Relaxed structures from a DFT study of a free-standing 0.48 nm diameter [111] nanowire of Cu (Fm-3m); 10 atoms per repeat

They can include metastable forms, forms that only their symmetry keeps from distorting, and reference structures, such as a clean host or a free molecule. Many lattices were held, and may come from another functional.

A wire (10 Cu atoms), relaxed in PBEsol:
10
Lattice="6.1932 0 0 0 15.4 0 0 -7.7 13.3368" pbc="T F F"
Cu 5.697 4.817 4.992
Cu 3.898 3.236 5.292
Cu 1.772 4.408 5.701
Cu 0 2.73 6.022
Cu 3.898 5.349 6.511
Cu 2.295 2.351 6.826
Cu 0 4.97 7.314
Cu 4.421 3.292 7.636
Cu 2.295 4.464 8.045
Cu 0.496 2.883 8.345

A wire (10 Cu atoms), relaxed in r2SCAN:
10
Lattice="6.1932 0 0 0 15.4 0 0 -7.7 13.3368" pbc="T F F"
Cu 5.696 4.817 4.949
Cu 3.893 3.242 5.303
Cu 1.771 4.422 5.648
Cu 0 2.752 6.047
Cu 3.893 5.336 6.478
Cu 2.3 2.364 6.859
Cu 0 4.948 7.289
Cu 4.422 3.278 7.689
Cu 2.3 4.458 8.034
Cu 0.497 2.883 8.388
